Relaxed point defects in Si3O6S (P1)

Each is one defect in a periodic cell, named by the atoms that it adds and removes. Nearby atoms may have rearranged, and its site needn't be the most stable one. Unless it was free, the lattice is the bulk crystal's, which may come from another functional.

Si in place of one S atom (O48S7Si25, charge -2), loosely relaxed in r2SCAN:
80
Lattice="1.4432 2.2659 9.5941 11.9702 0.0438 0.0897 -5.6059 10.7501 -0.1094" pbc="T T T"
O 3.968 6.876 0.013
O 8.018 2.771 0.222
Si 5.279 5.958 0.2
Si 3.763 3.234 0.302
O 4.866 4.426 0.445
S 5.345 10.004 0.366
O 2.11 8.641 0.696
O 0.056 4.56 0.859
Si 0.231 0.829 1.128
Si -1.946 7.914 1.279
O 8.065 0.433 1.443
O 6.076 6.437 1.512
O 8.563 7.314 1.532
Si 7.76 2.005 1.616
O 3.682 2.626 1.805
O -0.84 6.86 1.796
Si 2.177 9.7 1.896
O 6.227 2.17 2.075
Si -0.322 5.381 2.192
O -1.812 9.252 2.166
Si 7.415 6.576 2.376
O 0.745 9.691 2.646
O 8.703 2.658 2.741
O 7.93 5.114 2.832
Si 4.815 2.181 2.856
S 11.672 1.576 2.956
O -1.483 4.624 2.987
O 3.312 9.266 2.954
O 0.999 5.584 3.085
Si -0.754 9.892 3.198
Si 9.035 4.081 3.411
O -1.062 11.462 3.361
O 7.072 7.435 3.698
O 4.876 3.196 4.098
Si 3.331 8.659 4.445
Si 1.717 5.907 4.485
O 2.309 7.409 4.483
O -0.865 9.127 4.612
O 2.922 4.869 4.669
O 5.433 5.656 4.703
Si 6.032 7.144 4.896
O 4.8 8.171 4.853
O 8.939 3.949 5.007
Si 4.426 4.435 5.016
O 2.827 9.775 5.478
O 0.614 5.827 5.658
S 6.564 10.465 5.749
O 8.752 1.573 6.166
Si -1.268 8.991 6.165
O 6.817 7.201 6.293
Si 8.584 3.16 6.363
O 9.194 8.484 6.354
S -4.215 11.796 6.395
S 0.552 2.793 6.588
O 4.52 4.036 6.57
O 7.047 3.502 6.705
Si 2.903 10.854 6.666
O -0.283 7.946 6.912
O -1.086 10.431 6.87
Si 0.365 6.475 7.113
Si 8.129 7.57 7.148
O 1.467 10.807 7.401
O 8.856 6.171 7.496
Si 5.674 3.493 7.559
O 9.512 3.675 7.579
O 4.021 10.473 7.76
O 1.781 6.647 7.859
Si -0.034 11.135 7.876
O 5.399 1.972 7.998
O -0.636 5.553 7.975
Si 9.803 5.111 8.245
O 7.704 8.255 8.525
O 5.87 4.487 8.814
S 8.06 11.223 8.84
Si 2.523 7.062 9.228
O 2.859 8.644 9.203
Si 3.998 9.792 9.218
O -0.23 10.512 9.338
O 3.906 6.286 9.365
S 3.163 3.406 9.474

Si in place of one S atom (O48S7Si25, charge -4), relaxed in r2SCAN:
80
Lattice="1.4432 2.2659 9.5941 11.9702 0.0438 0.0897 -5.6059 10.7501 -0.1094" pbc="T T T"
O 7.96 2.651 0.086
O 4.661 4.335 0.149
Si 5.178 5.825 0.148
Si 3.519 3.057 0.521
O 2.108 8.625 0.682
S 2.126 1.267 0.798
O -0.203 4.791 0.812
O 8.04 0.389 1.383
Si -2.075 7.909 1.354
Si 7.809 1.975 1.54
O 5.982 6.209 1.503
O 8.399 7.389 1.598
S 0.518 1.981 1.909
Si 2.15 9.679 1.888
O 3.904 3.117 2.138
O -1.066 6.866 2.085
O -1.801 9.318 2.069
O 6.37 2.273 2.156
Si -0.418 5.399 2.286
Si 7.322 6.448 2.346
O 8.918 2.589 2.54
O 8.044 5.013 2.593
O 0.728 9.662 2.643
O 3.302 9.28 2.944
Si 4.985 2.339 3.013
O 0.985 5.556 3.063
Si -0.793 9.963 3.141
O -1.433 4.513 3.17
O -0.964 11.541 3.242
Si 9.033 3.983 3.34
Si 11.866 0.941 3.791
O 6.943 7.066 3.767
S 7.449 10.114 4.075
O 5.245 3.159 4.368
O 2.113 7.493 4.406
Si 3.269 8.621 4.42
Si 1.7 5.927 4.468
O -0.961 9.237 4.576
O 2.975 5.049 4.749
O 4.676 8.002 4.823
O 8.616 3.819 4.886
Si 5.889 6.934 4.986
O 5.342 5.461 5.054
Si 4.251 4.135 5.319
S 2.914 2.277 5.46
O 2.808 9.745 5.478
O 0.579 5.812 5.637
Si -1.339 9.029 6.125
O 8.685 1.527 6.16
Si 8.48 3.114 6.331
O 6.706 7.351 6.32
O 9.155 8.462 6.36
S 1.191 2.768 6.584
Si 2.828 10.815 6.671
O -0.294 7.98 6.797
O -1.149 10.406 6.931
O 7.052 3.394 6.991
O 4.545 4.148 6.954
Si 0.326 6.512 7.064
Si 8.049 7.594 7.149
O 9.615 3.715 7.323
O 8.728 6.146 7.443
O 1.402 10.776 7.419
S 6.961 11.903 7.602
O 3.991 10.454 7.728
Si 5.659 3.432 7.843
O -0.719 5.637 7.924
O 1.708 6.669 7.874
Si -0.101 11.057 7.966
Si 9.748 5.109 8.125
O -0.284 12.635 8.097
O 7.689 8.304 8.536
O 5.899 4.272 9.183
O 2.8 8.679 9.162
Si 3.982 9.776 9.196
Si 2.4 7.112 9.274
O -0.251 10.303 9.387
S 7.736 11.709 9.453
O 3.704 6.288 9.584
O 5.38 9.125 9.578

Si in place of one S atom (O48S7Si25, charge +1, atomic moments summing to 0.6 μB), loosely relaxed in r2SCAN:
80
Lattice="1.4432 2.2659 9.5941 11.9702 0.0438 0.0897 -5.6059 10.7501 -0.1094" pbc="T T T"
O -1.524 8.089 -0.062
O 8.075 2.849 0.146
O 4.646 4.575 0.191
O 4.207 7.152 0.188
Si 3.724 3.262 0.255
Si 5.346 6.014 0.271
S 0.782 0.279 0.775
O 2.158 8.585 0.837
S 10.846 0.984 0.863
O 0.016 4.55 0.92
O 7.8 0.451 1.259
Si 7.695 2.045 1.466
Si -1.915 7.818 1.469
O 8.557 7.259 1.623
O 6.148 6.154 1.662
O 3.734 2.698 1.771
Si 2.086 9.761 1.895
O -0.929 6.725 2.135
O 6.332 2.47 2.151
Si -0.256 5.274 2.332
O -1.798 9.21 2.293
Si 7.536 6.331 2.45
O 8.954 2.309 2.64
O 8.18 4.838 2.664
O 0.757 9.666 2.758
Si 10.234 0.935 2.861
Si 4.86 2.337 2.862
O 3.381 9.784 2.962
O -1.26 4.277 3.141
O 1.128 5.487 3.123
O 4.654 0.815 3.346
Si -0.752 9.966 3.264
Si 9.196 3.863 3.429
O 7.265 7.031 3.874
O 4.861 3.375 4.078
O 2.517 7.523 4.099
Si 3.497 8.786 4.347
Si 1.836 6.076 4.445
S 5.642 11.68 4.393
O 5.001 8.26 4.53
O -0.867 9.395 4.752
O 8.816 3.651 4.947
O 2.937 5.014 4.931
Si 6.098 7.151 4.985
S 2.293 1.472 5.051
O 5.424 5.704 5.147
Si 4.417 4.45 5.197
O 0.71 6.22 5.588
O 2.974 9.681 5.569
Si -1.324 9.184 6.275
O 3.195 12.227 6.287
Si 8.567 3.06 6.431
O 6.754 7.58 6.391
O 9.125 8.706 6.383
S 1.516 2.399 6.579
O 4.49 3.756 6.657
O 7.047 3.377 6.821
Si 2.918 10.73 6.799
O -0.383 8.103 7.018
Si 0.368 6.685 7.092
O -1.152 10.56 7.1
Si 8.132 7.75 7.212
O 9.57 3.779 7.472
O 8.817 6.301 7.466
O 1.457 10.676 7.469
Si 5.682 3.361 7.675
O -0.611 5.622 7.828
O 1.749 6.836 7.908
O 4.048 10.34 7.884
S 7.077 11.783 7.91
Si 9.822 5.231 8.133
Si 0.018 11.066 8.092
O -0.133 12.665 8.247
O 7.826 8.432 8.642
O 5.81 4.432 8.866
Si 2.522 6.986 9.31
O 3.661 5.852 9.395
Si 4.13 9.744 9.377
S 8.418 11.497 9.392
O 3.198 8.441 9.461

Si in place of one S atom (O48S7Si25, charge +3, atomic moments summing to 0.7 μB), loosely relaxed in r2SCAN:
80
Lattice="1.4432 2.2659 9.5941 11.9702 0.0438 0.0897 -5.6059 10.7501 -0.1094" pbc="T T T"
O 4.649 4.588 0.018
S 6.37 10.516 -0.011
Si 3.875 3.203 0.19
Si 5.288 6.051 0.19
O 4.065 7.109 0.169
O 1.622 5.982 0.273
O 1.944 8.573 0.612
O 2.623 11.05 1.216
O 0.025 4.131 1.279
Si 7.869 1.845 1.365
Si -1.987 7.831 1.385
O 6.071 6.184 1.595
O 8.463 7.353 1.586
O 4.088 2.647 1.681
Si 2.152 9.603 1.827
Si 11.045 2.688 1.903
O -1.046 6.606 1.978
O 9.24 2.677 2.136
O 6.662 2.207 2.349
O -1.763 9.168 2.254
Si 7.404 6.484 2.431
Si -0.314 5.324 2.493
O 0.767 9.775 2.607
O 8.1 5.028 2.788
Si 5.097 2.25 2.865
O 3.285 9.121 2.852
O 10.62 4.221 3.218
Si -0.707 9.948 3.208
O -1.004 11.547 3.285
S 1.533 0.946 3.419
Si 8.991 3.879 3.366
O 0.968 5.51 3.369
S 11.53 1.293 3.491
O 7.095 7.212 3.819
O 5.039 3.345 4.027
Si 3.339 8.652 4.398
O 2.369 7.373 4.608
O 8.694 3.208 4.749
Si 1.814 5.884 4.72
O 4.854 8.261 4.713
O -0.819 9.328 4.677
O 2.965 4.774 4.827
Si 6.009 7.198 5.02
Si 4.504 4.384 5.14
O 5.419 5.702 5.159
S 2.256 1.556 5.312
O 2.844 9.848 5.354
O 0.766 5.77 5.945
Si -1.261 9.115 6.206
O 9.195 8.611 6.343
S 0.816 2.371 6.395
Si 8.627 2.882 6.363
O 6.72 7.67 6.375
O 3.493 12.114 6.496
O 4.544 3.647 6.577
O 7.115 3.131 6.816
Si 2.88 10.627 6.761
O -0.222 8.066 6.874
O -1.176 10.498 7.038
O 9.654 3.898 7.095
Si 0.319 6.612 7.25
Si 8.091 7.801 7.191
O 1.408 10.774 7.376
O 8.628 6.298 7.463
Si 5.72 3.264 7.62
O 3.8 9.804 7.813
Si 9.648 5.215 8.034
Si -0.028 11.053 8.035
O 11.14 5.84 8.135
S 6.819 11.915 8.08
O 1.605 6.744 8.233
O -0.248 12.634 8.259
O 7.785 8.569 8.585
O 5.88 4.419 8.721
Si 3.951 9.567 9.4
S 0.71 3.94 9.49
O 9.206 4.808 9.544
Si 2.553 6.774 9.5
O -0.121 10.295 9.456
O 3.709 5.684 9.553

Si in place of one S atom (O48S7Si25, charge -1, atomic moments summing to 0.6 μB), loosely relaxed in r2SCAN:
80
Lattice="1.4432 2.2659 9.5941 11.9702 0.0438 0.0897 -5.6059 10.7501 -0.1094" pbc="T T T"
O 4.08 7.072 0.024
O 7.987 2.804 0.224
Si 5.288 6.025 0.218
Si 3.741 3.245 0.329
O 4.71 4.532 0.275
O 2.04 8.682 0.583
S 2.073 0.385 0.656
O 0.04 4.544 0.921
Si 0.181 0.298 1.17
Si -1.981 7.899 1.329
O 8.039 0.442 1.405
O 8.468 7.417 1.519
Si 7.767 2.019 1.616
O 6.06 6.355 1.593
Si 2.147 9.694 1.832
O 3.73 2.753 1.867
O -0.988 6.76 1.896
O 6.26 2.244 2.133
O -1.776 9.202 2.242
Si -0.323 5.346 2.273
Si 7.439 6.553 2.402
O 8.772 2.628 2.716
O 0.758 9.702 2.653
O 8.085 5.12 2.764
O 3.312 9.183 2.822
Si 4.845 2.236 2.91
S 11.244 0.792 2.996
O -1.359 4.462 3.12
O 1.028 5.622 3.108
Si -0.734 9.917 3.229
O -1.05 11.494 3.343
Si 9.089 4.038 3.426
O 7.112 7.325 3.781
O 4.89 3.237 4.171
Si 3.374 8.692 4.358
Si 1.732 5.953 4.519
O 2.396 7.419 4.497
O -0.828 9.214 4.675
O 2.888 4.862 4.773
O 4.865 8.27 4.775
O 5.385 5.698 4.911
O 8.858 3.91 5.007
Si 6.026 7.177 4.964
S 7.102 10.835 5.024
Si 4.398 4.438 5.128
O 2.872 9.871 5.327
O 0.594 5.971 5.661
S 1.568 1.586 6.062
Si -1.294 9.054 6.205
O 8.703 1.582 6.273
S 0.337 3.032 6.317
Si 8.544 3.177 6.4
O 6.762 7.407 6.377
O 9.162 8.548 6.361
Si 2.872 10.809 6.631
O 4.468 3.957 6.669
O 7.028 3.569 6.772
O -1.156 10.481 6.95
O -0.333 8.018 6.989
Si 0.332 6.555 7.138
Si 8.127 7.643 7.2
O 1.438 10.661 7.355
O 8.798 6.211 7.507
Si 5.669 3.459 7.631
O 9.513 3.723 7.57
O 4.013 10.336 7.678
O 1.74 6.7 7.906
Si -0.012 11.083 7.925
O -0.67 5.602 7.971
O 5.499 1.927 8.066
Si 9.771 5.162 8.248
S 7.957 11.349 8.224
O 7.792 8.349 8.604
O 5.804 4.404 8.927
Si 4.037 9.789 9.198
S 6.667 12.449 9.237
Si 2.513 6.995 9.288
O 3.053 8.513 9.307
O 3.727 5.96 9.425
O -0.163 10.457 9.394

Si in place of one S atom (O48S7Si25, charge -3, atomic moments summing to 0.5 μB), loosely relaxed in r2SCAN:
80
Lattice="1.4432 2.2659 9.5941 11.9702 0.0438 0.0897 -5.6059 10.7501 -0.1094" pbc="T T T"
O 4.027 6.926 -0.006
O 7.977 2.557 0.067
O 2.222 3.96 0.094
Si 5.191 5.813 0.22
O 4.615 4.348 0.265
Si 3.503 3.032 0.57
O 2.143 8.617 0.705
S 2.092 1.182 0.822
O -0.201 4.839 0.856
O 7.932 0.368 1.499
Si 7.815 1.967 1.548
Si -2.08 7.935 1.453
O 5.991 6.238 1.572
O 8.358 7.471 1.613
S 0.397 1.905 1.786
Si 2.15 9.626 1.946
O 6.403 2.413 2.151
O 3.863 2.998 2.184
O -1.149 6.841 2.202
O -1.809 9.325 2.206
Si -0.427 5.405 2.345
Si 7.362 6.447 2.379
O 8.967 2.563 2.519
O 8.14 5.029 2.525
O 0.751 9.474 2.728
Si 5.042 2.341 3.035
O 3.349 9.263 2.967
O 0.984 5.593 3.097
O -1.387 4.447 3.223
Si -0.725 9.93 3.23
Si 9.056 3.961 3.32
O -0.758 11.521 3.262
Si 12.164 1.01 3.806
O 7.03 6.971 3.852
S 7.411 9.979 4.031
O 5.287 3.205 4.374
Si 3.353 8.616 4.45
Si 1.743 5.89 4.495
O 2.286 7.41 4.458
O 2.939 4.873 4.697
O -0.933 9.287 4.692
O 8.557 3.783 4.839
O 4.806 8.096 4.839
Si 5.94 6.958 5.047
O 5.259 5.538 5.122
S 1.027 2.431 5.322
Si 4.289 4.159 5.303
S 3.007 2.078 5.509
O 2.839 9.722 5.502
O 0.654 5.81 5.69
O 8.608 1.512 6.158
Si -1.321 9.031 6.228
Si 8.454 3.112 6.305
O 6.743 7.335 6.397
O 9.162 8.483 6.438
Si 2.835 10.797 6.693
S 6.389 12.142 6.849
O 4.514 4.053 6.931
O -0.277 7.964 6.861
O 7.048 3.443 6.997
Si 0.362 6.503 7.114
O -1.151 10.383 7.084
O 9.621 3.716 7.238
Si 8.094 7.566 7.225
O 8.789 6.133 7.488
O 1.425 10.71 7.472
O 4.013 10.46 7.744
Si 5.663 3.426 7.849
O -0.674 5.604 7.947
O 1.741 6.668 7.928
Si 9.805 5.049 8.123
Si -0.046 11.042 8.054
O -0.221 12.627 8.133
O 7.73 8.264 8.626
S 12.198 2.277 8.743
O 5.854 4.297 9.178
O 2.896 8.65 9.195
Si 4.036 9.786 9.215
Si 2.414 7.114 9.331
O -0.19 10.354 9.506

O in place of one Si atom (O49S8Si23, charge -2), loosely relaxed in r2SCAN:
80
Lattice="1.4432 2.2659 9.5941 11.9702 0.0438 0.0897 -5.6059 10.7501 -0.1094" pbc="T T T"
O -1.458 8.126 0.022
S 6.501 9.743 0.024
O 8.251 2.588 0.113
Si 3.654 3.258 0.177
O 4.743 4.456 0.182
Si 5.186 5.999 0.234
O 3.892 6.936 0.153
O -0.421 4.148 0.499
O 1.93 8.591 0.7
S 1.216 0.51 0.839
O 2.483 11.057 1.363
Si 7.878 1.905 1.516
O 8.391 7.494 1.486
Si -2.016 7.93 1.545
O 3.744 2.558 1.637
O 6.02 6.321 1.577
O 6.337 2.218 1.898
Si 2.086 9.585 1.946
S 0.082 1.744 1.995
O -1.045 5.339 2.019
O -1.918 9.417 2.233
Si 7.426 6.525 2.346
O 8.847 2.563 2.633
O 8.075 5.064 2.599
O -1.238 6.993 2.592
Si 4.929 2.288 2.697
O 1.756 5.991 2.705
O 0.683 9.709 2.725
O 3.248 9.124 2.963
O -1.329 4.497 3.145
Si -0.809 10.025 3.239
Si 9.068 4.016 3.308
O 4.629 0.882 3.423
S 5.792 11.564 3.674
O 5.022 3.44 3.815
O 7.13 7.194 3.785
Si 1.901 5.963 4.238
Si 3.424 8.634 4.499
O -0.998 9.476 4.729
O 2.897 4.741 4.786
O 4.997 8.332 4.769
S 7.301 10.791 4.8
O 8.746 3.808 4.88
O 2.595 7.341 4.865
Si 4.417 4.375 4.998
Si 6.056 7.139 4.991
O 5.369 5.688 5.058
O 0.657 5.831 5.347
O 2.938 9.848 5.448
S 2.088 1.502 5.619
Si -1.255 9.051 6.248
O 8.907 1.52 6.293
Si 8.572 3.094 6.319
O 4.538 3.56 6.403
O 6.841 7.379 6.375
O 9.19 8.572 6.459
S 0.939 2.774 6.71
O -0.208 7.94 6.716
Si 2.921 10.793 6.738
O 7.061 3.284 6.829
Si 0.472 6.461 6.817
O -1.097 10.341 7.212
Si 8.131 7.686 7.284
O 9.568 3.79 7.36
O 1.46 10.827 7.429
Si 5.624 3.297 7.561
O 1.854 6.597 7.636
O -0.595 5.551 7.652
O 8.817 6.296 7.723
O 3.97 10.279 7.844
Si 9.895 5.163 8.142
Si 0.026 11.033 8.14
O -0.258 12.632 8.19
S 6.494 12.683 8.352
O 7.635 8.516 8.578
O 5.606 4.457 8.664
Si 2.25 6.88 9.222
O 2.763 8.443 9.27
Si 3.828 9.631 9.346
O 3.63 6.007 9.435

O in place of one Si atom (O49S8Si23, charge -4), loosely relaxed in r2SCAN:
80
Lattice="1.4432 2.2659 9.5941 11.9702 0.0438 0.0897 -5.6059 10.7501 -0.1094" pbc="T T T"
O 4.843 4.456 0.138
O 3.903 6.912 0.114
Si 3.688 3.309 0.223
Si 5.236 6.019 0.155
S 6.519 10.088 0.251
O -0.283 4.128 0.582
O 1.965 8.59 0.724
S 1.075 1.002 0.876
O 2.567 11.065 1.279
O 6.15 6.427 1.418
Si -1.973 8.178 1.448
Si 7.855 1.907 1.477
O -3.296 7.222 1.456
O 3.718 2.723 1.722
O 6.27 2.126 1.756
O -2.185 9.768 1.834
Si 2.096 9.646 1.929
S -0.095 2.163 2.124
Si 7.522 6.423 2.306
O 8.728 2.554 2.649
O 7.889 4.903 2.619
O -0.896 8 2.618
Si 4.916 2.161 2.674
O 1.846 5.899 2.704
O 0.723 9.898 2.683
O 3.252 9.152 2.954
Si -0.911 9.781 2.996
O -1.05 11.5 3.173
Si 8.971 3.943 3.521
O 10.177 5.061 3.685
O 7.195 7.244 3.672
S 5.856 11.633 3.703
O 5.111 3.258 3.857
O 10.571 3.607 4.098
Si 2 5.881 4.236
Si 3.467 8.618 4.464
O -1.167 9.551 4.606
S 7.447 10.814 4.609
O 5.05 8.326 4.69
O 3.016 4.67 4.773
O 5.431 5.675 4.819
O 2.683 7.291 4.822
O 8.117 3.724 4.943
Si 4.552 4.317 4.935
Si 6.11 7.124 4.857
O 0.776 5.74 5.356
O 2.996 9.797 5.461
S 2.182 1.461 5.701
Si -1.281 9.016 6.083
O 8.921 1.513 6.269
O 6.847 7.283 6.28
Si 8.504 3.076 6.355
O 4.758 3.681 6.414
O 9.196 8.462 6.36
O -0.163 7.937 6.472
S 0.933 2.667 6.727
Si 2.914 10.796 6.708
Si 0.504 6.478 6.758
O -1.136 10.238 7.142
O 9.655 3.851 7.174
Si 8.117 7.635 7.199
O 7.194 3.155 7.29
O 1.41 10.837 7.299
O -0.604 5.652 7.628
O 1.839 6.683 7.629
Si 5.648 3.265 7.681
O 8.774 6.268 7.732
O 3.938 10.321 7.856
Si -0.025 10.991 8.03
Si 9.906 5.16 8.082
O -0.427 12.561 8.105
O 7.591 8.542 8.428
S 6.5 12.62 8.412
O 5.551 4.364 8.833
Si 2.273 6.901 9.228
O 3.737 6.139 9.332
O 2.742 8.492 9.263
Si 3.831 9.646 9.35
O 0.015 10.358 9.501
O 9.71 4.808 9.638

O in place of one Si atom (O49S8Si23, charge -3, atomic moments summing to 0.6 μB), loosely relaxed in r2SCAN:
80
Lattice="1.4432 2.2659 9.5941 11.9702 0.0438 0.0897 -5.6059 10.7501 -0.1094" pbc="T T T"
O 3.904 6.87 0.123
Si 3.837 3.284 0.221
O 4.944 4.46 0.162
Si 5.281 6.037 0.176
S 6.218 10.319 0.189
O -0.048 3.925 0.624
S 1.099 1.197 0.661
O 1.984 8.604 0.672
O 2.602 11.078 1.264
Si 7.885 1.92 1.462
O 6.125 6.483 1.465
O -3.323 7.246 1.52
Si -1.997 8.191 1.48
S 0.321 2.714 1.698
O 3.793 2.716 1.718
O 6.341 2.141 1.899
Si 2.097 9.664 1.889
O -2.214 9.779 1.87
Si 7.5 6.425 2.347
O 8.908 2.617 2.475
O 7.868 4.886 2.568
O -0.879 8.017 2.611
O 0.71 9.927 2.605
Si 4.945 2.158 2.742
O 1.631 5.633 2.736
O 3.224 9.132 2.926
Si -0.902 9.787 2.996
O -1.059 11.496 3.212
Si 9.038 3.985 3.426
O 10.1 5.256 3.689
O 7.16 7.187 3.743
O 5.069 3.25 3.936
O 10.67 3.811 3.897
S 5.769 11.585 4.121
Si 1.894 5.784 4.248
Si 3.385 8.569 4.432
O -1.101 9.53 4.615
S 7.397 10.713 4.59
O 2.55 7.251 4.708
O 4.954 8.253 4.701
O 8.21 3.584 4.815
O 2.971 4.656 4.828
Si 6.06 7.101 4.915
Si 4.502 4.295 5.02
O 5.411 5.637 4.956
O 0.726 5.691 5.438
O 2.899 9.736 5.448
S -3.452 11.981 5.912
Si -1.269 9.03 6.097
O 3.343 12.201 6.186
Si 8.52 3.018 6.271
O 6.795 7.382 6.323
O 9.182 8.533 6.351
O 4.66 3.654 6.506
O -0.198 7.916 6.548
S 0.914 2.647 6.569
Si 2.908 10.733 6.702
Si 0.446 6.455 6.81
O 7.165 3.124 7.128
O 9.643 3.861 7.071
O -1.097 10.267 7.133
Si 8.114 7.686 7.19
O 1.448 10.804 7.386
O 8.777 6.291 7.635
Si 5.673 3.242 7.679
O -0.618 5.629 7.727
O 1.789 6.67 7.714
O 3.954 10.188 7.808
Si 9.847 5.143 8.031
Si -0.004 10.981 8.072
O -0.364 12.558 8.173
S 11.9 2.176 8.463
O 7.648 8.571 8.463
O 5.712 4.359 8.826
Si 2.462 6.885 9.173
O 3.879 6.121 9.265
Si 3.859 9.638 9.34
O 2.75 8.461 9.357
O -0.027 10.322 9.531
O 9.561 4.77 9.562

O in place of one S atom (O49S7Si24, charge -1, atomic moments summing to 0.6 μB), relaxed in r2SCAN:
80
Lattice="1.4432 2.2659 9.5941 11.9702 0.0438 0.0897 -5.6059 10.7501 -0.1094" pbc="T T T"
O 7.859 2.618 0.092
O 1.512 6.039 0.143
Si 3.91 3.266 0.237
O 5.038 4.424 0.184
O 4.012 6.903 0.222
Si 5.338 6.008 0.254
S 11.806 0.275 0.643
O 2.029 8.567 0.661
O 0.145 4.277 1.206
Si -1.916 7.736 1.232
O 2.496 11.076 1.284
Si 7.831 1.91 1.53
O 6.109 6.343 1.63
O 8.552 7.273 1.607
O 3.827 2.755 1.775
O -0.883 6.676 1.86
O -1.697 9.199 1.888
Si 2.143 9.612 1.87
O 6.376 2.141 2.184
Si -0.284 5.263 2.389
O 8.967 2.576 2.468
Si 7.474 6.457 2.47
O 0.756 9.7 2.689
Si 4.905 2.198 2.839
O 7.998 4.974 2.827
O 3.29 9.146 2.907
Si -0.803 9.889 3.04
O -1.142 11.459 3.175
O -1.431 4.516 3.266
Si 9.074 3.902 3.388
O 0.961 5.581 3.357
O 7.179 7.264 3.842
S 11.474 0.961 3.912
O 4.966 3.161 4.126
Si 3.365 8.628 4.435
O -1.137 9.164 4.429
O 2.381 7.369 4.634
Si 1.807 5.86 4.685
O 4.875 8.179 4.744
S 7.323 10.848 4.709
O 3.018 4.8 4.765
O 8.699 3.484 4.891
O 5.505 5.612 4.964
Si 6.056 7.127 4.998
Si 4.514 4.345 5.12
O 2.918 9.82 5.418
S 1.985 1.436 5.994
O 0.88 5.687 5.986
Si -1.362 9.012 6.01
O 9.061 8.667 6.341
Si 8.643 2.978 6.413
O 6.712 7.469 6.426
O 3.461 12.175 6.426
O 4.609 3.806 6.637
O -0.423 7.854 6.566
O -1.021 10.414 6.737
Si 2.961 10.675 6.784
O 7.13 3.16 6.936
S 12.453 2.528 6.997
Si 0.36 6.596 7.221
Si 8.075 7.765 7.238
O 9.638 3.892 7.288
O 1.485 10.781 7.407
O 8.743 6.34 7.573
Si 5.712 3.267 7.689
O 3.935 9.953 7.842
Si -0.033 10.976 7.883
O -0.731 5.758 8.075
O 1.544 7.253 8.082
O -0.318 12.551 8.118
Si 9.742 5.23 8.182
S 6.251 12.368 8.533
O 7.741 8.594 8.582
O 1.843 5.038 8.823
O 5.858 4.291 8.92
S 2.488 3.62 9.128
O -0.289 10.146 9.236
O 3.977 6.12 9.31
Si 2.421 6.696 9.382
Si 3.923 9.514 9.414

S in place of one Si atom (O48S9Si23, charge +2), loosely relaxed in r2SCAN:
80
Lattice="1.4432 2.2659 9.5941 11.9702 0.0438 0.0897 -5.6059 10.7501 -0.1094" pbc="T T T"
O 2.183 3.675 0.036
O 4.103 7.083 0.002
O 7.945 2.808 0.157
O 4.666 4.53 0.184
Si 5.296 6.01 0.152
Si 3.739 3.223 0.263
O 2.102 8.723 0.539
S 1.352 0.282 0.755
O -0.065 4.693 1.073
Si -2.033 7.978 1.329
O 8.165 0.447 1.362
Si 7.852 2.008 1.542
O 6.084 6.264 1.538
O 8.48 7.42 1.55
O 3.817 2.547 1.72
Si 2.216 9.72 1.796
S 0.208 1.521 1.868
O -0.985 6.696 2.059
O 6.396 2.215 2.176
S -0.377 5.394 2.332
O -1.715 9.189 2.284
Si 7.396 6.556 2.397
O 8.959 2.663 2.561
O 0.818 9.701 2.608
Si 4.928 2.192 2.836
O 8.181 5.176 2.75
O 3.376 9.231 2.807
O -1.27 4.537 3.125
O 0.871 5.58 3.086
Si -0.635 9.925 3.257
Si 9.027 4.008 3.403
O -0.988 11.487 3.355
S 5.845 11.404 3.557
O 7.023 7.318 3.754
O 4.916 3.291 4
O 2.321 7.409 4.318
Si 3.336 8.696 4.324
O 2.872 4.816 4.612
Si 1.77 5.952 4.563
O -0.742 9.207 4.689
S 7.359 10.738 4.712
O 4.785 8.24 4.822
O 8.88 3.841 4.965
Si 4.394 4.389 5.033
O 5.34 5.686 4.958
Si 5.972 7.169 4.977
O 2.744 9.799 5.33
S 2.005 1.511 5.638
O 0.681 5.871 5.718
O 8.827 1.51 6.202
Si -1.281 9.035 6.199
O 9.159 8.572 6.285
Si 8.523 3.079 6.368
O 6.756 7.43 6.351
O 4.393 3.784 6.529
Si 2.86 10.773 6.606
S 0.766 2.722 6.652
O 6.971 3.341 6.716
O -0.355 7.943 6.957
O -1.137 10.417 7.015
Si 8.133 7.669 7.148
Si 0.3 6.502 7.172
O 8.817 6.236 7.444
O 1.45 10.794 7.384
Si 5.582 3.366 7.549
O 9.476 3.701 7.504
O 3.98 10.212 7.632
O -0.676 5.496 7.942
Si -0.017 11.083 7.958
O 1.648 6.694 8.06
O -0.292 12.662 8.098
Si 9.731 5.141 8.184
S 6.481 12.606 8.396
O 7.793 8.416 8.538
O 5.652 4.455 8.727
Si 4.065 9.802 9.185
Si 2.537 7.043 9.327
O 3.037 8.542 9.438
O -0.083 10.379 9.436
S 8.035 11.854 9.417
